Relaxed structures: MoTeS on BiOBr

In the stack, the two sheets are strained by up to about 3% to share a cell.

The stack (Bi20Br20Mo15O20S15Te15), relaxed in r2SCAN+rVV10:
105
Lattice="12.2101 0 0 0.2303 12.208 0 0 0 26.4323" pbc="T T F"
Br 10.389 0.611 6.971
Br 6.751 1.832 6.971
Br 3.11 3.052 6.971
Br 11.679 4.273 6.971
Br 8.041 5.493 6.972
Br 4.4 6.715 6.971
Br 0.76 7.935 6.971
Br 9.33 9.156 6.971
Br 5.69 10.377 6.971
Br 2.05 11.597 6.971
Bi 4.285 0.61 8.586
Bi 0.645 1.831 8.587
Bi 9.215 3.052 8.585
Bi 5.575 4.273 8.587
Bi 1.935 5.494 8.586
Bi 10.507 6.715 8.586
Bi 6.863 7.935 8.587
Bi 3.225 9.156 8.586
Bi 11.797 10.377 8.587
Bi 8.154 11.598 8.585
O -0.001 0 9.844
O 8.569 1.221 9.842
O 4.93 2.441 9.841
O 1.29 3.663 9.841
O 9.861 4.883 9.841
O 6.221 6.105 9.844
O 2.579 7.325 9.841
O 11.149 8.544 9.841
O 7.511 9.768 9.842
O 3.872 10.987 9.841
O 6.106 0.001 9.859
O 2.465 1.221 9.856
O 11.033 2.441 9.859
O 7.397 3.663 9.859
O 3.756 4.884 9.856
O 0.114 6.102 9.859
O 8.685 7.325 9.858
O 5.045 8.547 9.857
O 1.406 9.765 9.857
O 9.974 10.987 9.858
Bi 10.389 0.612 11.119
Bi 6.75 1.829 11.12
Bi 3.11 3.051 11.121
Bi 11.681 4.276 11.12
Bi 8.041 5.493 11.119
Bi 4.398 6.712 11.122
Bi 0.762 7.938 11.121
Bi 9.33 9.156 11.118
Bi 5.689 10.374 11.121
Bi 2.052 11.599 11.121
Br 4.275 0.612 12.717
Br 0.658 1.826 12.708
Br 9.213 3.047 12.722
Br 5.565 4.283 12.711
Br 1.944 5.495 12.718
Br 10.505 6.699 12.713
Br 6.861 7.949 12.714
Br 3.223 9.157 12.721
Br 11.803 10.364 12.705
Br 8.155 11.607 12.723
S 5.478 0.439 16.091
S 8.739 1.253 16.084
S 12.001 2.069 16.097
S 3.073 2.881 16.07
S 6.352 3.687 16.096
S 9.617 4.514 16.085
S 0.668 5.322 16.086
S 3.95 6.136 16.072
S 7.226 6.941 16.094
S 10.49 7.772 16.094
S 1.546 8.577 16.078
S 4.829 9.395 16.08
S 8.097 10.198 16.089
S 11.361 11.026 16.1
S 2.426 11.833 16.072
Mo 0.314 0.175 17.544
Mo 3.586 0.987 17.534
Mo 6.859 1.799 17.549
Mo 10.124 2.617 17.547
Mo 1.188 3.429 17.539
Mo 4.461 4.242 17.536
Mo 7.735 5.054 17.55
Mo 11.001 5.873 17.547
Mo 2.063 6.684 17.536
Mo 5.337 7.498 17.538
Mo 8.607 8.311 17.55
Mo 11.879 9.129 17.547
Mo 2.94 9.939 17.534
Mo 6.213 10.752 17.544
Mo 9.479 11.568 17.548
Te 5.466 0.439 19.419
Te 8.741 1.253 19.423
Te 12.013 2.069 19.42
Te 3.074 2.881 19.412
Te 6.341 3.695 19.421
Te 9.617 4.509 19.423
Te 0.679 5.323 19.417
Te 3.948 6.137 19.412
Te 7.217 6.95 19.422
Te 10.492 7.766 19.424
Te 1.555 8.578 19.415
Te 4.822 9.392 19.415
Te 8.094 10.206 19.423
Te 11.367 11.022 19.423
Te 2.43 11.833 19.413
